Relaxed point defects in YBiGeO5 (Pbca)

Each is one defect in a periodic cell, named by the atoms that it adds and removes. Nearby atoms may have rearranged, and its site needn't be the most stable one. Unless it was free, the lattice is the bulk crystal's, which may come from another functional.

Y in place of one O atom (Bi16Ge16O79Y17, charge +4, atomic moments summing to 0.6 μB), loosely relaxed in r2SCAN:
128
Lattice="-10.7029 0 0 0 0 -11.0656 0 -15.2741 0" pbc="T T T"
O -3.696 -13.321 -10.826
O -4.326 -5.595 -10.846
O -8.968 -13.327 -10.712
O -3.908 -8.461 -10.681
O -9.591 -8.285 -10.71
O -9.698 -0.932 -10.6
O -4.282 -0.904 -10.592
Ge -5.377 -9.135 -9.96
Ge -2.697 -1.439 -10.009
Ge -0.242 -9.218 -9.865
Ge -8.159 -1.31 -9.823
Y -10.645 -14.375 -9.49
Y -5.275 -14.418 -9.48
Bi -2.888 -11.652 -9.457
Y -2.842 -6.766 -9.5
Bi -8.189 -11.64 -9.372
Y -8.052 -6.804 -9.427
Bi -10.519 -3.951 -9.42
Bi -5.128 -3.876 -9.438
O -8.366 -2.982 -9.246
O -3.01 -3.005 -9.194
O -10.356 -10.683 -9.144
O -4.943 -10.644 -9.134
O -1.857 -0.298 -8.979
O -6.198 -7.981 -8.899
O -0.995 -7.989 -8.888
O -7.243 -0.209 -8.853
O -1.334 -12.935 -8.454
O -6.713 -5.263 -8.543
O -1.373 -5.289 -8.487
O -6.657 -12.895 -8.429
O -3.996 -12.966 -8.153
O -9.394 -5.344 -8.224
O -4.045 -5.237 -8.151
O -9.355 -12.892 -8.065
O -8.985 -8.074 -7.812
O -3.543 -7.938 -7.697
O -9.855 -0.335 -7.689
O -4.536 -0.356 -7.645
O -2.35 -10.641 -7.453
O -0.318 -3.014 -7.493
O -7.525 -10.553 -7.38
O -5.759 -2.977 -7.443
Bi -7.813 -3.925 -7.207
Bi -2.451 -3.947 -7.161
Y -2.609 -14.471 -7.122
Bi -5.487 -11.611 -7.131
Bi -0.266 -11.627 -7.11
Y -0.148 -6.805 -7.127
Y -5.384 -6.733 -7.13
Y -7.954 -14.359 -7.046
Ge -2.727 -9.093 -6.651
Ge -8.16 -9.081 -6.619
Ge -10.688 -1.465 -6.63
Ge -5.378 -1.452 -6.567
O -1.183 -8.541 -5.975
O -1.582 -0.979 -6.026
O -6.824 -5.491 -5.884
O -6.932 -0.876 -5.945
O -6.369 -13.268 -5.791
O -1.06 -13.339 -5.829
O -6.878 -8.099 -5.81
O -1.643 -5.638 -5.777
O -3.863 -9.58 -5.355
O -9.202 -9.718 -5.323
O -9.545 -6.899 -5.26
O -9.631 -1.941 -5.273
O -4.365 -2.01 -5.195
O -3.743 -14.385 -5.112
O -9.101 -14.244 -5.058
O -4.283 -6.722 -5.106
Ge -7.909 -6.401 -4.828
Ge -5.288 -13.799 -4.489
Ge -0.013 -13.791 -4.477
Ge -2.724 -6.168 -4.455
Bi -8.311 -11.385 -3.968
Bi -2.897 -11.236 -3.97
Y -10.699 -8.513 -4.03
Y -5.292 -8.458 -3.985
Bi -10.463 -3.675 -3.962
Y -2.709 -0.855 -4.029
Y -8.079 -0.705 -3.994
O -8.397 -4.805 -3.89
Bi -5.181 -3.653 -3.822
O -4.912 -12.259 -3.651
O -10.41 -12.238 -3.642
O -3.128 -4.639 -3.603
O -0.794 -14.956 -3.442
O -6.134 -14.857 -3.383
O -1.901 -7.311 -3.399
O -7.314 -7.261 -3.33
O -6.665 -10.022 -3.007
O -1.323 -2.303 -2.978
O -1.352 -9.94 -2.912
O -6.639 -2.134 -2.831
O -4.033 -9.946 -2.652
O -9.381 -2.189 -2.656
O -9.394 -10.018 -2.648
O -4.026 -2.422 -2.445
O -3.362 -14.966 -2.151
O -4.586 -7.294 -2.176
O -8.78 -14.928 -2.064
O -9.829 -7.344 -2.126
O -2.352 -12.226 -1.972
Y -8.253 -5.743 -1.975
O -7.692 -12.197 -1.901
O -6.094 -4.781 -1.868
Bi -5.536 -11.399 -1.687
Bi -2.371 -3.618 -1.672
Bi -0.287 -11.327 -1.643
Y -7.891 -8.861 -1.595
Y -2.694 -8.491 -1.588
Y -0.111 -0.722 -1.575
Y -5.294 -0.648 -1.553
Bi -7.854 -2.977 -1.383
Ge -2.621 -13.765 -1.101
Ge -7.956 -13.756 -1.046
Ge -5.371 -6.216 -1.048
O -1.017 -14.204 -0.481
O -6.318 -14.143 -0.476
Ge -10.544 -6.96 -0.547
O -6.968 -6.92 -0.492
O -1.548 -6.764 -0.396
O -1.673 -1.899 -0.329
O -6.497 -9.738 -0.162
O -1.192 -9.635 -0.237
O -7.012 -1.536 -0.162
O -9.506 -5.614 -0.002

Y in place of one O atom (Bi16Ge16O79Y17, charge -2, atomic moments summing to 0.7 μB), loosely relaxed in r2SCAN:
128
Lattice="-10.7029 0 0 0 0 -11.0656 0 -15.2741 0" pbc="T T T"
O -3.706 -13.429 -10.731
O -9.708 -5.699 -10.74
O -4.372 -5.75 -10.742
O -9.066 -8.574 -10.584
O -9.615 -0.77 -10.622
O -3.621 -8.623 -10.534
O -4.356 -1.051 -10.53
Ge -5.254 -9.116 -9.999
Ge -8.09 -1.455 -10.034
Ge -2.746 -1.492 -9.962
Ge -10.65 -9.109 -9.941
Y -5.368 -14.427 -9.521
Bi -2.917 -11.655 -9.455
Y -8.078 -6.808 -9.52
Y -2.735 -6.795 -9.508
Bi -5.131 -3.984 -9.471
Y -0.098 -14.513 -9.373
Bi -10.533 -4.01 -9.421
O -5.033 -10.688 -9.174
O -2.99 -3.081 -9.186
O -8.459 -3.005 -9.212
O -6.098 -7.946 -8.966
O -0.747 -7.854 -8.996
O -7.218 -0.378 -8.966
O -10.403 -10.504 -8.895
O -1.982 -0.353 -8.863
Y -8.481 -11.574 -8.663
O -6.715 -5.279 -8.498
O -1.367 -5.317 -8.439
O -6.714 -12.965 -8.315
O -1.406 -12.918 -8.336
O -9.404 -13.347 -8.245
O -4.021 -13.007 -8.152
O -4.034 -5.281 -8.153
O -9.374 -5.296 -8.139
O -8.769 -7.934 -7.664
O -9.944 -0.541 -7.669
O -2.462 -10.538 -7.566
O -3.476 -7.832 -7.638
O -4.643 -0.324 -7.625
O -5.696 -3.061 -7.474
O -0.394 -3.13 -7.358
Bi -7.825 -3.938 -7.195
Y -7.993 -14.584 -7.093
O -7.446 -10.56 -7.085
Y -0.059 -6.793 -7.117
Y -5.42 -6.734 -7.114
Bi -2.49 -3.999 -7.129
Y -2.723 -14.48 -7.006
Bi -5.483 -11.788 -7.02
Bi -0.514 -11.596 -6.797
Ge -2.691 -9.036 -6.644
Ge -5.399 -1.524 -6.599
Ge -7.961 -8.967 -6.499
Ge -0.092 -1.563 -6.547
O -1.109 -8.523 -6.024
O -7.035 -1.15 -6.035
O -6.447 -8.319 -5.883
O -1.678 -1.044 -5.945
O -1.018 -13.568 -5.813
O -6.434 -13.442 -5.76
O -1.623 -5.668 -5.804
O -6.978 -5.569 -5.8
O -9.111 -9.478 -5.257
O -3.74 -9.514 -5.294
O -4.331 -2.04 -5.277
O -9.728 -2.032 -5.198
O -9.103 -14.506 -5.073
O -9.59 -6.675 -5.126
O -4.28 -6.594 -5.069
O -3.83 -14.314 -5.015
Ge -8.032 -6.136 -4.473
Ge -2.687 -6.122 -4.451
Ge -10.643 -13.909 -4.448
Ge -5.465 -13.772 -4.284
Bi -8.31 -11.22 -3.996
Bi -2.845 -11.215 -4.017
Y -10.681 -8.394 -3.977
Y -5.264 -8.393 -3.951
Y -8.04 -0.987 -3.995
O -4.88 -12.071 -3.932
Bi -10.54 -3.674 -3.86
Bi -5.127 -3.724 -3.899
Y -2.843 -0.805 -3.944
O -10.376 -12.276 -3.77
O -8.423 -4.607 -3.642
O -2.973 -4.568 -3.621
O -5.898 -0.065 -3.527
O -0.82 -14.962 -3.355
O -7.222 -7.24 -3.369
O -1.879 -7.234 -3.377
O -6.869 -13.051 -2.974
O -6.71 -9.929 -3.042
O -1.401 -9.811 -2.988
O -6.71 -2.469 -2.92
O -1.353 -2.307 -2.891
O -9.472 -9.876 -2.714
O -3.998 -9.863 -2.677
O -9.396 -2.389 -2.551
O -4.007 -2.394 -2.618
O -8.738 -15.117 -2.212
O -9.905 -7.27 -2.112
O -4.523 -7.256 -2.118
O -3.419 -15.077 -2.012
O -2.583 -12.257 -1.921
Bi -5.513 -11.26 -1.799
O -5.68 -4.604 -1.843
O -0.348 -4.577 -1.81
Bi -0.331 -11.257 -1.703
Y -7.973 -8.499 -1.567
Bi -7.85 -3.743 -1.61
Bi -2.444 -3.624 -1.594
Y -0.047 -0.791 -1.558
Ge -7.665 -13.878 -1.543
Y -2.615 -8.461 -1.546
Y -5.389 -1.003 -1.534
Ge -2.67 -13.807 -1.063
Ge -5.408 -6.183 -1.055
Ge -0.042 -6.164 -1.044
O -6.323 -14.541 -0.554
O -1.636 -6.666 -0.463
O -7.026 -6.64 -0.485
O -1.04 -14.227 -0.437
Bi -8.327 -11.686 -0.438
O -6.134 -9.353 -0.45
O -0.961 -9.586 -0.266
O -7.065 -2.03 -0.302
O -1.651 -1.881 -0.246

Y in place of one Ge atom (Bi16Ge15O80Y17, charge -1), loosely relaxed in r2SCAN:
128
Lattice="-10.7029 0 0 0 0 -11.0656 0 -15.2741 0" pbc="T T T"
O -9.087 -13.359 -10.802
O -3.704 -13.352 -10.831
O -4.317 -5.701 -10.797
O -9.706 -5.67 -10.73
O -3.736 -8.561 -10.609
O -9.078 -8.533 -10.623
O -9.625 -0.975 -10.582
O -4.284 -0.964 -10.591
Ge -10.659 -9.079 -10.023
Ge -5.317 -9.102 -10.01
Ge -8.045 -1.489 -9.973
Ge -2.708 -1.484 -9.956
Bi -2.891 -11.654 -9.556
Y -10.638 -14.464 -9.485
Y -5.284 -14.437 -9.536
Y -8.093 -6.792 -9.497
Y -2.725 -6.81 -9.51
Bi -5.133 -4.002 -9.463
Bi -8.277 -11.663 -9.446
Bi -10.49 -3.967 -9.385
O -10.349 -10.66 -9.269
O -5.004 -10.674 -9.23
O -3.053 -3.05 -9.152
O -8.371 -3.036 -9.134
O -6.136 -7.956 -8.958
O -0.752 -7.925 -8.955
O -7.186 -0.353 -8.958
O -1.871 -0.395 -8.855
O -1.33 -12.923 -8.586
O -6.668 -12.941 -8.495
O -6.694 -5.308 -8.467
O -1.344 -5.3 -8.445
O -4.007 -12.923 -8.194
O -4.029 -5.335 -8.161
O -9.361 -12.967 -8.129
O -9.377 -5.273 -8.076
O -9.843 -0.364 -7.68
O -4.554 -0.312 -7.668
O -2.32 -10.581 -7.569
O -8.791 -7.934 -7.644
O -3.449 -7.921 -7.644
O -7.675 -10.661 -7.45
O -5.641 -3.065 -7.444
O -0.459 -2.962 -7.371
Bi -5.556 -11.617 -7.204
Bi -0.298 -11.572 -7.21
Y -7.891 -14.46 -7.099
Y -2.65 -14.368 -7.102
Y -5.417 -6.827 -7.105
Y -0.058 -6.811 -7.084
Bi -7.766 -3.982 -7.14
Bi -2.511 -4.026 -7.149
Ge -7.991 -9.115 -6.616
Ge -2.637 -9.102 -6.629
Ge -5.314 -1.502 -6.626
Ge -10.693 -1.433 -6.584
O -6.402 -8.604 -6.002
O -1.057 -8.592 -5.992
O -6.896 -1.03 -6.004
O -6.27 -13.342 -5.871
O -1.394 -12.948 -5.921
O -6.999 -5.72 -5.834
O -1.668 -5.718 -5.819
O -1.356 -0.584 -5.8
O -3.677 -9.6 -5.271
O -9.051 -9.549 -5.255
O -4.226 -2.001 -5.301
O -8.861 -14.436 -5.164
O -9.658 -1.983 -5.241
O -3.737 -14.385 -5.051
O -9.644 -6.675 -5.067
O -4.3 -6.709 -5.082
Y -0.119 -13.97 -4.512
Ge -5.303 -13.811 -4.454
Ge -8.05 -6.172 -4.47
Ge -2.723 -6.186 -4.464
Y -10.633 -8.457 -3.958
Y -5.285 -8.5 -3.982
Y -8.038 -0.842 -4.012
Bi -8.289 -11.28 -3.919
Bi -2.86 -11.295 -3.891
Bi -10.475 -3.671 -3.904
Bi -5.131 -3.653 -3.902
Y -2.789 -0.838 -3.86
O -8.342 -4.603 -3.668
O -4.988 -12.253 -3.637
O -10.314 -12.089 -3.593
O -3.049 -4.635 -3.64
O -6.134 -14.971 -3.425
O -7.228 -7.32 -3.429
O -1.893 -7.317 -3.413
O -1.123 -14.996 -2.981
O -6.676 -9.961 -2.935
O -1.333 -9.936 -2.92
O -1.359 -2.411 -2.944
O -6.681 -2.346 -2.916
O -4.003 -9.97 -2.589
O -9.326 -9.88 -2.589
O -9.367 -2.354 -2.603
O -4.034 -2.353 -2.573
O -8.874 -14.95 -2.169
O -3.634 -14.917 -2.094
O -9.897 -7.266 -2.115
O -4.58 -7.325 -2.13
O -2.257 -12.288 -1.89
O -7.699 -12.246 -1.896
O -5.695 -4.615 -1.907
O -0.331 -4.595 -1.864
Bi -5.583 -11.284 -1.647
Bi -0.166 -11.252 -1.646
Y -2.619 -8.462 -1.565
Y -7.941 -8.441 -1.565
Bi -7.814 -3.662 -1.636
Bi -2.461 -3.699 -1.619
Y -0.083 -0.906 -1.506
Y -5.452 -0.842 -1.539
Ge -2.616 -13.865 -1.118
Ge -8.043 -13.816 -1.106
Ge -5.38 -6.167 -1.081
Ge -0.024 -6.153 -1.045
O -6.478 -14.364 -0.464
O -1.624 -6.654 -0.464
O -6.968 -6.646 -0.449
O -1.138 -14.439 -0.329
O -6.357 -9.541 -0.315
O -1.02 -9.491 -0.313
O -7.013 -1.99 -0.271
O -1.675 -2.008 -0.249

Bi in place of one O atom (Bi17Ge16O79Y16, charge +1), loosely relaxed in r2SCAN:
128
Lattice="-10.7029 0 0 0 0 -11.0656 0 -15.2741 0" pbc="T T T"
O -9.048 -13.293 -10.885
O -9.672 -5.694 -10.787
O -4.351 -5.695 -10.775
O -3.689 -13.41 -10.666
O -3.819 -8.562 -10.587
O -9.123 -8.53 -10.623
O -4.288 -0.971 -10.579
O -9.627 -0.92 -10.648
Ge -5.38 -9.1 -9.951
Ge -10.68 -9.045 -9.972
Ge -8.079 -1.473 -9.986
Ge -2.694 -1.476 -9.978
Y -10.634 -14.436 -9.555
Y -5.302 -14.466 -9.498
Bi -8.186 -11.669 -9.485
Bi -2.953 -11.605 -9.457
Y -8.091 -6.793 -9.502
Y -2.749 -6.822 -9.483
Bi -10.508 -4.026 -9.463
Bi -5.131 -3.978 -9.472
O -10.291 -10.657 -9.287
O -3.008 -3.062 -9.211
O -5.043 -10.659 -9.125
O -8.439 -3.002 -9.141
O -7.214 -0.338 -8.958
O -6.179 -7.951 -8.902
O -0.78 -7.942 -8.88
O -1.872 -0.353 -8.892
O -1.359 -12.946 -8.533
O -6.687 -5.295 -8.493
O -1.357 -5.32 -8.451
O -6.667 -12.96 -8.435
O -9.342 -12.985 -8.204
O -4.029 -5.321 -8.162
O -4.029 -12.912 -8.088
O -9.378 -5.286 -8.127
O -9.798 -0.4 -7.784
O -4.522 -0.331 -7.65
O -8.801 -7.923 -7.65
O -3.462 -7.943 -7.62
O -2.332 -10.635 -7.453
O -0.445 -3.03 -7.477
O -7.707 -10.657 -7.433
O -5.634 -3.058 -7.416
Bi -0.192 -11.548 -7.344
Bi -7.78 -4.003 -7.164
Bi -2.522 -4.03 -7.171
Y -7.923 -14.479 -7.13
Y -2.664 -14.376 -7.15
Bi -5.601 -11.605 -7.119
Y -5.41 -6.795 -7.088
Y -0.059 -6.777 -7.061
Ge -10.507 -1.59 -6.73
Ge -7.929 -9.058 -6.635
Ge -2.631 -9.097 -6.586
Ge -5.317 -1.501 -6.601
O -6.315 -8.612 -6.03
O -1.052 -8.547 -5.996
O -6.894 -0.968 -6.004
O -1.172 -0.7 -5.867
O -6.397 -13.366 -5.769
O -1 -13.311 -5.818
O -7.047 -5.74 -5.831
O -1.676 -5.662 -5.803
O -9.519 -2.132 -5.364
O -4.219 -1.97 -5.272
O -9.204 -14.638 -5.201
O -3.652 -9.545 -5.195
O -8.869 -9.43 -5.184
O -3.714 -14.34 -5.072
O -4.31 -6.624 -5.063
O -9.7 -6.64 -5.031
Ge -0.227 -14.643 -4.939
Ge -8.089 -6.178 -4.454
Ge -5.297 -13.817 -4.432
Ge -2.717 -6.145 -4.441
Bi -10.638 -11.771 -4.264
Bi -7.82 -11.211 -4.104
Y -10.674 -8.473 -3.972
Y -5.286 -8.404 -3.955
Y -8.007 -0.906 -3.987
Bi -10.488 -3.701 -3.908
Bi -5.124 -3.68 -3.863
Bi -2.949 -11.214 -3.784
Y -2.858 -0.849 -3.832
O -5.053 -12.263 -3.582
O -8.381 -4.609 -3.638
O -3.039 -4.599 -3.592
O -6.057 -15.045 -3.43
O -0.891 -14.972 -3.365
O -7.262 -7.313 -3.405
O -1.903 -7.294 -3.405
O -6.69 -2.361 -2.898
O -1.359 -2.34 -2.941
O -6.655 -9.864 -2.791
O -9.425 -10.106 -2.725
O -1.403 -9.861 -2.735
O -9.386 -2.329 -2.648
O -4.076 -9.885 -2.53
O -4.043 -2.339 -2.543
O -8.752 -14.995 -2.169
O -3.502 -14.92 -2.064
O -9.951 -7.354 -2.107
O -4.561 -7.245 -2.143
O -7.571 -12.268 -2.016
O -5.749 -4.608 -1.875
O -0.33 -4.614 -1.889
O -2.465 -12.133 -1.654
Y -8.024 -8.489 -1.562
Bi -7.844 -3.657 -1.616
Bi -2.427 -3.643 -1.593
Y -0.038 -0.825 -1.573
Bi -5.561 -11.255 -1.529
Y -2.655 -8.395 -1.52
Y -5.448 -0.847 -1.499
Bi -0.306 -11.249 -1.394
Ge -7.972 -13.787 -1.158
Ge -5.41 -6.167 -1.059
Ge -0.032 -6.178 -1.065
Ge -2.668 -13.787 -1.008
O -6.422 -14.319 -0.452
O -1.063 -14.316 -0.473
O -6.977 -6.738 -0.464
O -1.616 -6.64 -0.419
O -7.019 -1.975 -0.259
O -1.644 -1.903 -0.288
O -6.472 -9.619 -0.191
O -1.14 -9.502 -0.161

Bi in place of one O atom (Bi17Ge16O79Y16, charge +3), loosely relaxed in r2SCAN:
128
Lattice="-10.7029 0 0 0 0 -11.0656 0 -15.2741 0" pbc="T T T"
O -9.681 -5.675 -10.759
O -4.308 -5.737 -10.793
O -3.603 -13.339 -10.711
O -9.577 -1.035 -10.702
O -8.935 -13.342 -10.585
O -9.065 -8.569 -10.622
O -3.732 -8.619 -10.598
O -4.294 -0.956 -10.63
Ge -10.606 -9.164 -9.995
Ge -5.306 -9.098 -9.965
Ge -7.997 -1.54 -10.047
Ge -2.73 -1.529 -10.029
Bi -7.811 -11.421 -9.836
Y -0.028 -14.703 -9.695
Y -5.241 -14.47 -9.534
Y -8.089 -6.778 -9.51
Y -2.717 -6.821 -9.511
Bi -5.118 -4.036 -9.466
Bi -2.841 -11.615 -9.368
O -10.037 -10.825 -9.438
Bi -10.47 -3.978 -9.433
O -5.071 -10.721 -9.22
O -8.348 -3.061 -9.191
O -3.015 -3.092 -9.224
O -7.181 -0.39 -8.999
O -1.933 -0.371 -8.967
O -0.78 -8.107 -8.905
O -6.179 -7.989 -8.932
O -1.201 -13.024 -8.653
O -6.774 -12.945 -8.519
O -6.684 -5.324 -8.472
O -1.32 -5.341 -8.475
O -3.99 -12.92 -8.099
O -4.011 -5.353 -8.144
O -9.366 -5.296 -8.109
Bi -10.112 -12.278 -7.773
O -8.864 -7.984 -7.693
O -3.567 -8.006 -7.721
O -9.909 -0.248 -7.696
O -7.807 -10.714 -7.596
O -4.569 -0.28 -7.639
O -5.632 -3.068 -7.439
O -0.36 -2.987 -7.448
O -2.328 -10.669 -7.286
Bi -5.611 -11.671 -7.167
Bi -7.776 -3.995 -7.168
Bi -2.461 -4.028 -7.182
Y -7.824 -14.647 -7.119
Y -2.577 -14.429 -7.108
Y -5.454 -6.815 -7.108
Y -0.057 -6.802 -7.116
Ge -8.073 -9.167 -6.681
Ge -2.806 -9.074 -6.592
Ge -5.312 -1.514 -6.635
Ge -0.019 -1.436 -6.638
O -6.511 -8.69 -6.006
O -1.175 -8.558 -5.973
O -6.917 -1.028 -6.01
O -1.575 -0.865 -6.01
O -6.32 -13.407 -5.893
O -0.885 -13.295 -5.914
O -7.014 -5.733 -5.848
O -1.67 -5.736 -5.838
Bi -0.621 -10.87 -5.699
O -9.2 -9.681 -5.343
O -9.662 -1.9 -5.287
O -4.267 -1.928 -5.267
O -3.783 -9.601 -5.208
O -9.004 -14.326 -5.149
O -3.673 -14.238 -5.063
O -4.28 -6.751 -5.106
O -9.648 -6.709 -5.092
Ge -10.593 -13.852 -4.524
Ge -5.3 -13.82 -4.486
Ge -8.065 -6.166 -4.489
Ge -2.725 -6.171 -4.471
Y -5.342 -8.452 -3.972
Bi -10.466 -3.636 -3.956
Y -8.056 -0.85 -3.97
Y -2.718 -0.812 -3.991
Y -10.642 -8.307 -3.851
Bi -5.112 -3.631 -3.934
Bi -8.185 -11.281 -3.794
Bi -3.036 -11.326 -3.793
O -10.339 -12.241 -3.743
O -8.368 -4.6 -3.695
O -3.035 -4.61 -3.669
O -5.136 -12.237 -3.64
O -6.11 -14.981 -3.46
O -0.731 -14.966 -3.478
O -7.287 -7.341 -3.443
O -1.901 -7.286 -3.383
O -6.675 -2.335 -2.96
O -1.334 -2.333 -2.982
O -6.688 -9.953 -2.858
O -1.36 -9.942 -2.914
O -9.34 -2.333 -2.656
O -9.374 -9.924 -2.621
O -4 -2.316 -2.626
O -4.059 -9.961 -2.532
O -8.801 -14.913 -2.108
O -3.461 -14.918 -2.138
O -9.888 -7.263 -2.08
O -4.587 -7.344 -2.125
O -5.681 -4.612 -1.921
O -0.348 -4.595 -1.917
O -2.35 -12.211 -1.826
O -7.768 -12.176 -1.73
Bi -7.784 -3.671 -1.671
Bi -2.448 -3.644 -1.664
Y -0.047 -0.89 -1.659
Bi -5.566 -11.281 -1.573
Bi -0.239 -11.253 -1.624
Y -5.393 -0.838 -1.593
Y -2.629 -8.454 -1.54
Y -7.955 -8.417 -1.55
Ge -2.634 -13.809 -1.065
Ge -5.371 -6.162 -1.089
Ge -8.002 -13.818 -0.998
Ge -0.033 -6.121 -1.047
O -1.023 -14.364 -0.567
O -6.373 -14.288 -0.475
O -6.95 -6.679 -0.458
O -1.584 -6.722 -0.435
O -6.953 -1.98 -0.338
O -1.641 -1.923 -0.316
O -6.408 -9.606 -0.228
O -1.006 -9.641 -0.246

Bi in place of one O atom (Bi17Ge16O79Y16, charge +5), loosely relaxed in r2SCAN:
128
Lattice="-10.7029 0 0 0 0 -11.0656 0 -15.2741 0" pbc="T T T"
O -3.736 -13.406 -10.805
O -9.644 -5.702 -10.805
O -4.251 -5.663 -10.803
O -9.14 -13.218 -10.75
O -4.278 -1.022 -10.679
O -9.555 -0.792 -10.71
O -9.017 -8.66 -10.571
O -3.712 -8.615 -10.605
Ge -8.051 -1.509 -10.109
Ge -10.629 -9.122 -10.015
Ge -5.294 -9.038 -9.952
Ge -2.683 -1.509 -10.026
Bi -8.267 -11.489 -9.672
Y -5.199 -14.666 -9.558
Y -0.048 -14.461 -9.618
Bi -2.988 -11.703 -9.621
Y -8.047 -6.781 -9.489
Y -2.689 -6.798 -9.533
Bi -5.082 -3.988 -9.467
Bi -10.484 -4.039 -9.439
O -10.219 -10.732 -9.205
O -8.435 -2.962 -9.16
O -2.97 -3.035 -9.165
O -4.986 -10.612 -9.085
O -7.166 -0.411 -9.017
O -2.028 -0.202 -9.041
O -0.769 -8.067 -8.912
O -6.117 -7.934 -8.887
O -1.351 -12.871 -8.529
O -1.302 -5.372 -8.457
O -6.667 -5.288 -8.498
O -4.174 -12.898 -8.189
O -3.982 -5.331 -8.182
O -8.66 -13.084 -8.125
O -9.341 -5.336 -8.133
O -10.13 -0.369 -7.801
O -8.762 -8.031 -7.67
O -3.438 -7.923 -7.659
O -4.566 -0.359 -7.648
O -7.384 -10.66 -7.46
O -2.557 -10.653 -7.425
O -5.631 -3.101 -7.41
O -0.383 -3.095 -7.39
Y -8.13 -15.168 -7.168
Bi -0.569 -11.419 -7.167
Bi -7.774 -4.022 -7.165
Y -2.667 -14.439 -7.115
Y -0.006 -6.843 -7.105
Y -5.367 -6.735 -7.089
Bi -2.447 -4.081 -7.141
Bi -5.081 -11.216 -7.019
Ge -7.876 -9.065 -6.586
Ge -2.651 -9.009 -6.566
Ge -5.274 -1.57 -6.589
Ge -0.149 -1.51 -6.642
Bi -8.384 -12.21 -6.181
O -6.453 -13.246 -6.059
O -0.987 -8.789 -6.033
O -6.278 -8.617 -6.004
O -1.676 -0.881 -6.032
O -1.039 -13.22 -5.87
O -6.853 -1.084 -5.912
O -1.599 -5.786 -5.825
O -7.009 -5.731 -5.848
O -9.624 -1.781 -5.386
O -8.901 -9.737 -5.286
O -3.738 -9.599 -5.288
O -9.121 -14.281 -5.213
O -3.839 -14.243 -5.159
O -4.223 -1.99 -5.241
O -9.588 -6.811 -5.106
O -4.23 -6.687 -5.074
Ge -5.409 -13.713 -4.551
Ge -0.007 -13.745 -4.492
Ge -8.057 -6.173 -4.478
Ge -2.65 -6.172 -4.441
Y -10.584 -8.505 -3.961
Y -2.753 -0.82 -3.991
Bi -2.905 -11.268 -3.879
Y -5.261 -8.377 -3.938
Bi -5.084 -3.674 -3.913
Bi -10.474 -3.602 -3.937
Y -8.079 -0.84 -3.934
O -5.17 -12.114 -3.778
O -10.323 -12.211 -3.678
O -8.399 -4.598 -3.711
O -2.963 -4.609 -3.641
O -0.801 -14.918 -3.483
O -6.219 -14.839 -3.481
Bi -8.118 -11.235 -3.453
O -1.845 -7.383 -3.454
O -7.222 -7.3 -3.418
O -6.679 -2.326 -2.986
O -1.333 -2.284 -2.964
O -1.325 -9.994 -2.941
O -6.624 -9.859 -2.758
O -9.352 -2.281 -2.651
O -3.98 -9.911 -2.617
O -4.006 -2.329 -2.603
O -9.371 -9.922 -2.438
O -3.523 -14.921 -2.193
O -8.836 -14.8 -2.171
O -9.882 -7.309 -2.137
O -4.508 -7.287 -2.108
O -0.315 -4.595 -1.971
O -5.7 -4.603 -1.91
O -2.452 -12.193 -1.841
Bi -7.79 -3.685 -1.69
Bi -0.294 -11.322 -1.615
Y -2.565 -8.426 -1.559
Bi -2.42 -3.622 -1.646
Y -5.429 -0.849 -1.638
Y -0.056 -0.807 -1.629
O -7.603 -12.126 -1.525
Bi -5.422 -11.187 -1.536
Y -7.93 -8.354 -1.506
Ge -2.686 -13.823 -1.133
Ge -10.695 -6.136 -1.113
Ge -5.323 -6.133 -1.067
Ge -8.024 -13.805 -0.981
O -1.082 -14.279 -0.545
O -1.549 -6.697 -0.468
O -6.477 -14.397 -0.37
O -6.88 -6.69 -0.41
O -6.988 -1.989 -0.364
O -1.012 -9.648 -0.253
O -1.585 -1.901 -0.294
O -6.36 -9.641 -0.175
